Relaxed crystal structures

YCBr (C2/m), relaxed in r2SCAN+rVV10:
{"group": "C2/m", "cell": {"a": 6.963, "b": 3.767, "c": 9.949, "beta": 99.74}, "sites": [["Y", "4i", 0.4098, 0, 0.1486], ["C", "4i", 0.0877, 0, 0.0386], ["Br", "4i", 0.7981, 0, 0.3396]]}

YCCl (C2/m), relaxed in r2SCAN+rVV10:
{"group": "C2/m", "cell": {"a": 6.843, "b": 3.721, "c": 9.344, "beta": 95.41}, "sites": [["Y", "4i", 0.1435, 0, 0.1596], ["C", "4i", 0.4267, 0, 0.0419], ["Cl", "4i", 0.1775, 0, 0.6583]]}

ThCBr (C2/m), relaxed in r2SCAN+rVV10:
{"group": "C2/m", "cell": {"a": 7.423, "b": 3.802, "c": 10.021, "beta": 94.03}, "sites": [["Th", "4i", 0.1483, 0, 0.1425], ["C", "4i", 0.4269, 0, 0.0413], ["Br", "4i", 0.1676, 0, 0.6546]]}

ZrCBr (C2/m), relaxed in r2SCAN+rVV10:
{"group": "C2/m", "cell": {"a": 6.829, "b": 3.443, "c": 9.634, "beta": 96.11}, "sites": [["Zr", "4i", 0.1496, 0, 0.1307], ["C", "4i", 0.4299, 0, 0.0473], ["Br", "4i", 0.1773, 0, 0.6668]]}

SnCSb (P-3m1), relaxed in r2SCAN+rVV10:
{"group": "P-3m1", "cell": {"a": 4.246, "c": 27.134}, "sites": [["C", "6g", 0.3333, 0, 0], ["Sn", "2d", "1/3", "2/3", 0.5371], ["Sb", "2c", 0, 0, 0.5979], ["Sn", "2d", "1/3", "2/3", 0.3271], ["Sb", "2d", "1/3", "2/3", 0.7316], ["Sn", "2c", 0, 0, 0.8128], ["Sb", "2d", "1/3", "2/3", 0.1325]]}

SnCSb (P-3m1), relaxed in r2SCAN+rVV10:
{"group": "P-3m1", "cell": {"a": 4.275, "c": 26.795}, "sites": [["C", "6g", 0.3333, 0, 0], ["Sb", "2d", "1/3", "2/3", 0.5304], ["Sn", "2c", 0, 0, 0.6058], ["Sb", "2d", "1/3", "2/3", 0.3328], ["Sn", "2d", "1/3", "2/3", 0.7358], ["Sb", "2c", 0, 0, 0.8072], ["Sn", "2d", "1/3", "2/3", 0.1326]]}

HoCCl (C2/m), relaxed in r2SCAN+rVV10:
{"group": "C2/m", "cell": {"a": 6.779, "b": 3.676, "c": 9.311, "beta": 95.59}, "sites": [["Ho", "4i", 0.143, 0, 0.1586], ["C", "4i", 0.4259, 0, 0.0419], ["Cl", "4i", 0.1782, 0, 0.6592]]}

ErCCl (C2/m), relaxed in r2SCAN+rVV10:
{"group": "C2/m", "cell": {"a": 6.739, "b": 3.651, "c": 9.299, "beta": 95.66}, "sites": [["Er", "4i", 0.1428, 0, 0.1578], ["C", "4i", 0.4254, 0, 0.0419], ["Cl", "4i", 0.1784, 0, 0.6601]]}

ErCCl (C2/m), relaxed in r2SCAN:
{"group": "C2/m", "cell": {"a": 6.783, "b": 3.668, "c": 9.593, "beta": 95.54}, "sites": [["Er", "4i", 0.1439, 0, 0.1526], ["C", "4i", 0.4257, 0, 0.0406], ["Cl", "4i", 0.1799, 0, 0.6705]]}
